Relaxed structures from a DFT study of the aqueous equilibrium [Ni(C2O4)(H2O)4] ⇌ [Ni(C2O4)(OH)(H2O)3]⁻ + H⁺; ligand, in any protonation state: oxalate

They can include metastable forms and fragments. Learned potentials proposed many of the starting structures.

A dissolved species (2 C, 8 H, 1 Ni and 8 O atoms, triplet), relaxed in B3LYP-D4 in a continuum of water:
19
pbc="F F F"
Ni 0.172 -0.359 0.019
O 0.148 1.432 0.973
C -0.519 2.332 0.36
O -0.682 3.497 0.747
C -1.168 1.878 -0.999
O -0.954 0.663 -1.328
O -1.829 2.696 -1.654
O -1.546 -1.034 1.06
O 0.131 -2.196 -1.001
O 1.923 0.102 -1.07
O 1.402 -1.245 1.475
H -1.677 -0.543 1.888
H -2.352 -0.868 0.545
H -0.764 -2.527 -1.182
H 0.567 -2.156 -1.867
H 2.712 0.173 -0.508
H 1.855 0.959 -1.522
H 1.495 -0.698 2.273
H 1.086 -2.106 1.792

A dissolved species (2 C, 6 H, 1 Ni and 7 O atoms, triplet), relaxed in B3LYP-D4 in a continuum of water:
16
pbc="F F F"
Ni 0.227 -0.323 0.279
O -1.817 -0.561 -3.131
C -1.358 -0.454 -1.99
O -0.134 -0.646 -1.659
C -2.31 -0.057 -0.805
O -3.507 0.144 -1.027
O -1.74 0.024 0.341
O 0.888 1.618 0.117
O 2.072 -1.227 0.152
O 0.349 -0.445 2.326
H 0.831 1.942 -0.798
H 0.357 2.242 0.64
H 2.471 -1.204 -0.734
H 2.762 -0.908 0.758
H 1.21 -0.244 2.728
H -0.299 0.1 2.803

A dissolved species (2 C, 10 H, 1 Ni and 9 O atoms, triplet), relaxed in B3LYP-D4 in a continuum of water:
22
pbc="F F F"
Ni -0.237 -0.421 0.542
O 1.939 1.131 -2.244
C 1.329 2.201 -1.938
O 1.634 3.363 -2.277
C 0.076 1.97 -1.07
O 0.292 1.525 0.108
O -1.053 2.131 -1.582
O -0.639 -2.43 0.959
O -2.02 -0.183 -0.524
O 1.471 -0.547 1.751
O -1.302 0.099 2.273
O 0.814 -1.037 -1.157
H -1.422 -2.552 1.522
H -0.807 -2.969 0.169
H -1.923 0.688 -0.985
H -2.14 -0.84 -1.228
H 1.843 -1.442 1.805
H 2.193 0.011 1.417
H -0.767 0.603 2.907
H -2.074 0.659 2.087
H 1.298 -0.267 -1.586
H 1.495 -1.694 -0.948

A dissolved species (2 C, 8 H, 1 Ni and 8 O atoms, triplet), relaxed in B3LYP-D4 in a continuum of water:
19
pbc="F F F"
Ni -0.066 0.121 0.331
O -0.683 0.742 -1.503
C -0.396 -0.071 -2.445
O -0.666 0.09 -3.643
C 0.363 -1.374 -1.999
O 0.605 -1.463 -0.748
O 0.675 -2.214 -2.854
O -0.837 1.809 1.317
O -1.926 -0.825 0.671
O 1.802 1.096 0.151
O 0.6 -0.606 2.19
H -0.206 2.25 1.909
H -1.137 2.501 0.705
H -1.935 -1.736 0.335
H -2.166 -0.899 1.61
H 2.352 0.683 -0.536
H 1.72 2.025 -0.118
H 0.334 -1.526 2.356
H 1.568 -0.603 2.27

A dissolved species with 12 outer waters (2 C, 32 H, 1 Ni and 20 O atoms, triplet), relaxed in B3LYP-D4 in a continuum of water:
55
pbc="F F F"
Ni -0.06 0.076 0.933
O -0.845 0.92 -0.748
C -1.016 0.124 -1.722
O -1.448 0.456 -2.841
C -0.601 -1.356 -1.448
O -0.027 -1.55 -0.332
O -0.839 -2.233 -2.298
O -0.334 1.862 2.008
O -1.952 -0.612 1.546
O 1.902 0.705 0.428
O 0.806 -0.932 2.562
H 0.542 2.165 2.351
H -0.669 2.574 1.4
H -1.931 -1.602 1.66
H -2.181 -0.217 2.421
H 2.49 -0.028 0.106
H 1.855 1.371 -0.299
H 1.26 -1.73 2.181
H 1.507 -0.404 2.975
O 1.311 2.495 -1.541
H 1.438 3.455 -1.49
H 0.374 2.329 -1.309
O 1.406 0.819 -3.781
H 0.449 0.66 -3.853
H 1.471 1.468 -3.045
O -1.419 -4.459 -0.721
H -0.662 -5.062 -0.674
H -1.135 -3.744 -1.338
O 1.785 -3.014 1.106
H 2.527 -2.561 0.649
H 1.032 -2.803 0.514
O 3.401 -1.355 -0.462
H 4.362 -1.25 -0.521
H 3.079 -1.475 -1.397
O -1.356 3.778 0.366
H -1.542 3.559 -0.578
H -0.825 4.588 0.336
O -1.874 -3.302 1.753
H -1.121 -3.55 2.31
H -1.683 -3.711 0.872
O 2.28 2.161 2.73
H 2.75 2.995 2.582
H 2.393 1.646 1.898
O 2.392 -1.618 -2.956
H 2.036 -0.74 -3.244
H 1.613 -2.195 -2.912
O -2.257 0.96 3.766
H -1.859 0.618 4.581
H -1.526 1.426 3.299
O -3.939 -0.152 -0.352
H -3.241 -0.301 0.327
H -4.738 -0.54 0.034
O -2.025 3.223 -2.315
H -1.544 3.769 -2.956
H -1.813 2.295 -2.563

A dissolved species (2 C, 7 H, 1 Ni and 8 O atoms, charge -1, triplet), relaxed in B3LYP-D4 in a continuum of water:
18
pbc="F F F"
Ni 0 0.086 0.426
O -0.133 0.804 -1.49
C 0.112 -0.06 -2.395
O 0.093 0.148 -3.617
C 0.463 -1.502 -1.871
O 0.457 -1.639 -0.604
O 0.717 -2.395 -2.695
O -0.505 2.012 1.199
O -2.108 -0.497 0.6
O 2.071 0.614 0.498
O -0.075 -0.661 2.281
H -0.808 1.95 2.12
H -1.238 2.434 0.722
H -1.776 -0.86 1.456
H -2.303 -1.273 0.05
H 2.279 1.17 1.265
H 2.318 1.149 -0.274
H 0.436 -1.48 2.33

A dissolved species (2 C, 5 H, 1 Ni and 7 O atoms, charge -1, triplet), relaxed in B3LYP-D4 in a continuum of water:
15
pbc="F F F"
Ni -0.323 -0.451 0.368
O 0.91 0.753 1.474
C 0.977 1.957 1.053
O 1.678 2.855 1.539
C 0.069 2.28 -0.189
O -0.624 1.299 -0.622
O 0.072 3.425 -0.66
O 1.164 -1.034 -0.979
O -0.513 -1.879 1.647
O -1.924 -1.289 -0.734
H 1.284 -1.996 -1.021
H 0.141 -1.789 2.354
H -1.897 -1.115 -1.689
H 0.972 -0.761 -1.892
H -1.986 -2.255 -0.65

A dissolved species (2 C, 9 H, 1 Ni and 9 O atoms, charge -1, triplet), relaxed in B3LYP-D4 in a continuum of water:
21
pbc="F F F"
Ni 0.043 -0.701 0.402
O -1.107 1.053 0.161
C -0.587 2.066 -0.408
O 0.362 2.746 0.05
C -1.109 2.392 -1.822
O -1.747 3.45 -2.007
O -0.812 1.52 -2.694
O 1.356 -2.372 0.563
O -1.47 -1.943 0.119
O 0.533 -0.571 -1.672
O -0.277 -0.745 2.518
O 1.716 0.533 0.879
H 1.756 -2.455 1.443
H 0.845 -3.189 0.442
H -2.181 -1.471 -0.337
H 0.226 -1.379 -2.112
H 0.026 0.175 -2.109
H -1.162 -1.1 2.697
H -0.274 0.141 2.915
H 1.404 1.456 0.702
H 2.46 0.395 0.271

A dissolved species (2 C, 7 H, 1 Ni and 8 O atoms, charge -1, triplet), relaxed in B3LYP-D4 in a continuum of water:
18
pbc="F F F"
Ni 0.019 0.094 0.403
O -0.195 0.783 -1.52
C 0.011 -0.096 -2.419
O -0.06 0.093 -3.644
C 0.383 -1.53 -1.889
O 0.426 -1.65 -0.622
O 0.603 -2.434 -2.71
O -0.449 2.036 1.176
O -2.081 -0.43 0.607
O 2.093 0.643 0.357
O 0.102 -0.612 2.265
H -0.568 1.991 2.139
H -1.291 2.382 0.837
H -1.872 -0.83 1.475
H -2.33 -1.174 0.036
H 2.446 0.688 1.26
H 2.239 1.528 -0.014
H 0.525 -1.482 2.264

A dissolved species (2 C, 5 H, 1 Ni and 7 O atoms, charge -1, triplet), relaxed in B3LYP-D4 in a continuum of water:
15
pbc="F F F"
Ni 0.374 0.041 0.167
O -1.606 0.202 0.567
C -2.347 0.206 -0.475
O -3.583 0.263 -0.479
C -1.575 0.138 -1.843
O -0.302 0.084 -1.747
O -2.22 0.145 -2.9
O 0.742 -1.849 0.501
O 2.304 0.568 -0.459
O 0.85 0.847 2.054
H -0.095 -2.307 0.662
H 3.023 0.287 0.13
H 0.199 0.612 2.735
H 2.528 0.196 -1.328
H 1.707 0.568 2.416

A dissolved species (2 C, 7 H, 1 Ni and 8 O atoms, charge -1, triplet), relaxed in B3LYP-D4 in a continuum of water:
18
pbc="F F F"
Ni -0.159 -0.943 -0.513
O 0.274 3.493 1.122
C -0.263 2.416 0.806
O -0.637 1.509 1.618
C -0.494 2.154 -0.721
O -0.337 0.968 -1.161
O -0.802 3.127 -1.43
O -0.527 -2.832 -0.573
O 1.428 -1.103 -1.895
O -1.894 -0.598 0.624
O 1.091 -0.555 1.102
H -1.594 0.227 1.101
H 1.988 -0.31 -1.92
H 0.164 -3.315 -1.047
H 0.632 0.174 1.58
H 1.128 -1.299 1.724
H 2.034 -1.842 -1.724
H -2.033 -1.272 1.308

A dissolved species (2 C, 3 H, 1 Ni and 6 O atoms, charge -1, triplet), relaxed in B3LYP-D4 in a continuum of water:
12
pbc="F F F"
Ni -0.469 -0.044 0.921
O -0.238 -1.556 -0.361
C 0.899 -1.578 -0.952
O 1.258 -2.409 -1.792
C 1.874 -0.425 -0.528
O 1.395 0.381 0.347
O 2.999 -0.355 -1.031
O -1.491 1.196 -0.378
O -1.395 0.316 2.493
H -1.78 2.033 0.023
H -0.968 1.451 -1.157
H -2.084 0.99 2.415

A dissolved species (2 C, 3 H, 1 Ni and 6 O atoms, charge -1, triplet), relaxed in B3LYP-D4 in a continuum of water:
12
pbc="F F F"
Ni -0.543 0.279 0.791
O 0.417 -2.388 -2.017
C 0.313 -1.579 -1.091
O -0.759 -0.96 -0.756
C 1.563 -1.234 -0.209
O 1.339 -0.375 0.716
O 2.647 -1.779 -0.437
O -0.223 2.041 -0.239
O -1.723 1.052 2.014
H -1.002 2.621 -0.266
H -2.062 0.416 2.661
H 0.033 1.907 -1.166

A dissolved species (2 C, 3 H, 1 Ni and 6 O atoms, charge -1, triplet), relaxed in B3LYP-D4 in a continuum of water:
12
pbc="F F F"
Ni 0.506 0.508 0.704
O -0.626 0.973 -0.87
C -0.481 0.189 -1.874
O -1.077 0.281 -2.951
C 0.558 -0.964 -1.653
O 1.117 -0.96 -0.498
O 0.777 -1.776 -2.555
O 1.115 1.434 2.207
O -0.851 -0.629 1.769
H -1.58 -0.974 1.226
H 1.817 2.068 1.995
H -1.276 -0.15 2.5

A dissolved species (2 C, 7 H, 1 Ni and 8 O atoms, charge -1, triplet), relaxed in B3LYP-D4 in a continuum of water:
18
pbc="F F F"
Ni 0.161 -0.203 0.281
O 1.279 1.25 -0.663
C 0.7 1.778 -1.667
O 1.175 2.665 -2.394
C -0.743 1.232 -1.98
O -1.163 0.318 -1.197
O -1.37 1.706 -2.94
O -0.591 1.271 1.701
O 0.99 -1.706 -1.009
O -1.235 -1.647 1.028
O 1.386 -0.618 1.797
H 1.486 -2.355 -0.484
H 2.259 -0.239 1.627
H -2.156 -1.342 0.99
H -1.463 1.046 2.061
H 0.055 0.918 2.347
H 0.304 -2.223 -1.462
H -1.075 -1.851 1.963

A dissolved species (2 C, 9 H, 1 Ni and 9 O atoms, charge -1, triplet), relaxed in B3LYP-D4 in a continuum of water:
21
pbc="F F F"
Ni 0.224 0.418 -0.638
O -0.533 -3.19 2.888
C -0.757 -2.452 1.905
O -1.464 -2.733 0.89
C -0.15 -1.035 1.875
O 0.728 -0.822 0.977
O -0.607 -0.171 2.659
O -1.523 -0.736 -0.896
O 0.005 1.625 -2.21
O 2.03 1.619 -0.515
O -0.796 1.709 0.704
O 1.261 -0.975 -1.86
H -1.555 -1.507 -0.255
H -2.329 -0.225 -0.73
H -0.734 2.233 -2.067
H 1.607 2.112 -1.257
H 2.027 2.229 0.24
H -0.74 1.248 1.579
H -0.329 2.552 0.819
H 1.584 -0.563 -2.678
H 2.052 -1.34 -1.431

A dissolved species (2 C, 5 H, 1 Ni and 7 O atoms, charge -1, triplet), relaxed in B3LYP-D4 in a continuum of water:
15
pbc="F F F"
Ni 0.271 0.21 -0.005
O -0.802 -0.622 -1.513
C -1.638 -1.508 -1.124
O -2.427 -2.123 -1.852
C -1.62 -1.812 0.419
O -0.771 -1.138 1.097
O -2.396 -2.66 0.877
O 1.741 0.85 -1.369
O 1.7 0.398 1.511
O -0.718 1.881 0.239
H 1.327 0.292 2.402
H -0.477 2.265 1.094
H 2.269 1.612 -1.08
H 2.173 1.246 1.531
H 1.368 1.11 -2.227

A dissolved species (2 C, 7 H, 1 Ni and 8 O atoms, charge -1, triplet), relaxed in B3LYP-D4 in a continuum of water:
18
pbc="F F F"
Ni -0.019 -0.065 0.341
O 1.93 0.419 -0.125
C 2.094 0.802 -1.328
O 3.17 1.156 -1.836
C 0.796 0.81 -2.217
O -0.273 0.444 -1.626
O 0.881 1.159 -3.405
O -2.11 -0.484 0.503
O 0.408 -2.181 -0.046
O 0.388 -0.715 2.187
O -0.417 1.96 0.918
H -0.388 -2.687 -0.273
H -0.413 -0.736 2.729
H -0.409 2.035 1.886
H -2.294 -1.259 1.059
H -1.305 2.252 0.654
H -2.511 -0.691 -0.357
H 0.471 -2.219 0.936

A dissolved species (2 C, 7 H, 1 Ni and 8 O atoms, charge -1, triplet), relaxed in B3LYP-D4 in a continuum of water:
18
pbc="F F F"
Ni 0.035 0.078 0.454
O -0.21 0.753 -1.478
C 0.002 -0.127 -2.373
O -0.071 0.054 -3.599
C 0.386 -1.557 -1.838
O 0.458 -1.666 -0.571
O 0.589 -2.469 -2.655
O -0.437 2.022 1.233
O -2.072 -0.393 0.497
O 2.109 0.672 0.345
O 0.271 -0.588 2.309
H -0.49 1.981 2.202
H -1.312 2.332 0.95
H -2.234 -0.933 1.289
H -2.334 -0.958 -0.248
H 2.468 0.735 1.244
H 2.232 1.556 -0.037
H 0.609 -1.494 2.279

A dissolved species (2 C, 7 H, 1 Ni and 8 O atoms, charge -1, triplet), relaxed in B3LYP-D4 in a continuum of water:
18
pbc="F F F"
Ni 0.019 0.107 0.378
O -0.198 0.795 -1.538
C 0.001 -0.086 -2.439
O -0.072 0.103 -3.663
C 0.366 -1.521 -1.908
O 0.415 -1.638 -0.64
O 0.578 -2.429 -2.727
O -0.456 2.042 1.147
O -2.087 -0.474 0.688
O 2.085 0.64 0.357
O 0.018 -0.624 2.244
H -0.602 2 2.106
H -1.28 2.406 0.785
H -1.67 -0.81 1.522
H -2.312 -1.266 0.174
H 2.443 0.687 1.258
H 2.239 1.522 -0.02
H 0.512 -1.455 2.276

A dissolved species with 12 outer waters (2 C, 31 H, 1 Ni and 20 O atoms, charge -1, triplet), relaxed in B3LYP-D4 in a continuum of water:
54
pbc="F F F"
Ni -0.187 0.69 0.503
O -0.951 0.719 -1.424
C -0.456 -0.158 -2.201
O -0.592 -0.196 -3.434
C 0.399 -1.26 -1.491
O 0.615 -1.075 -0.255
O 0.79 -2.239 -2.158
O -1.1 2.564 0.952
O -1.934 -0.356 1.147
O 1.544 1.742 -0.18
O 0.653 0.574 2.346
H -0.647 2.929 1.751
H -2.047 2.426 1.195
H -1.781 -0.639 2.081
H -2.114 -1.182 0.622
H 1.967 2.213 0.555
H 1.399 2.425 -0.9
H 1.526 0.16 2.297
O -1.554 3.353 -1.761
H -1.447 3.449 -0.794
H -1.48 2.375 -1.856
O 3.232 0.27 -1.86
H 2.711 0.734 -1.166
H 4.116 0.662 -1.81
O -0.415 -4.341 -0.655
H 0.144 -4.135 0.134
H 0.025 -3.817 -1.354
O 1.243 -3.316 1.293
H 1.072 -2.458 0.846
H 0.814 -3.262 2.179
O 0.014 -3.311 3.782
H 0.667 -3.35 4.497
H -0.373 -2.399 3.836
O 1.193 3.412 -2.227
H 0.212 3.499 -2.188
H 1.371 2.765 -2.948
O 1.843 1.34 -4.027
H 2.37 0.909 -3.313
H 0.998 0.853 -4.026
O 0.548 3.072 3.059
H 0.678 2.083 2.884
H 0.165 3.133 3.946
O -1.016 -0.822 3.659
H -0.283 -0.238 3.227
H -1.354 -0.334 4.424
O -2.475 -2.539 -0.328
H -1.762 -3.222 -0.417
H -3.258 -3.025 -0.029
O -3.681 1.736 1.302
H -3.222 0.863 1.257
H -4.079 1.767 2.184
O 2.107 -1.98 -4.612
H 1.586 -2.036 -3.78
H 2.206 -1.028 -4.763

A dissolved species with 12 outer waters (2 C, 31 H, 1 Ni and 20 O atoms, charge -1, triplet), relaxed in B3LYP-D4 in a continuum of water:
54
pbc="F F F"
Ni 0.252 0.29 0.34
O -0.472 0.365 -1.601
C -0.007 -0.536 -2.367
O -0.145 -0.575 -3.603
C 0.802 -1.669 -1.656
O 1.038 -1.472 -0.422
O 1.138 -2.669 -2.313
O -0.661 2.148 0.878
O -1.532 -0.729 0.921
O 1.948 1.367 -0.373
O 1.069 0.127 2.187
H -0.317 2.411 1.77
H -1.636 2.007 0.956
H -1.456 -0.927 1.885
H -1.658 -1.603 0.464
H 2.344 1.912 0.324
H 1.735 1.998 -1.126
H 1.932 -0.31 2.161
O 3.92 -0.329 -1.421
H 3.228 0.26 -1.047
H 4.646 0.267 -1.653
O 1.638 -3.611 1.269
H 1.456 -2.797 0.749
H 1.026 -3.589 2.041
O 1.392 3.082 -2.336
H 0.667 3.593 -1.907
H 0.961 2.671 -3.123
O -1.987 -3.057 -0.361
H -1.253 -3.714 -0.467
H -2.72 -3.555 0.031
O 0.736 2.504 3.159
H 0.28 2.422 4.009
H 0.975 1.558 2.886
O -2.505 2.153 -2.07
H -2.061 2.986 -1.815
H -1.776 1.491 -2.027
O -0.761 4.146 -0.989
H -0.864 5.032 -0.613
H -0.685 3.527 -0.222
O -3.28 1.401 0.543
H -3.152 1.649 -0.402
H -2.845 0.523 0.625
O -0.106 -3.713 3.43
H 0.371 -3.966 4.234
H -0.358 -2.764 3.566
O 0.137 -4.784 -0.742
H 0.673 -4.548 0.052
H 0.537 -4.215 -1.433
O 0.027 2.009 -4.525
H -0.13 1.074 -4.248
H -0.841 2.433 -4.449
O -0.742 -1.096 3.499
H -1.027 -0.575 4.263
H 0.051 -0.601 3.071
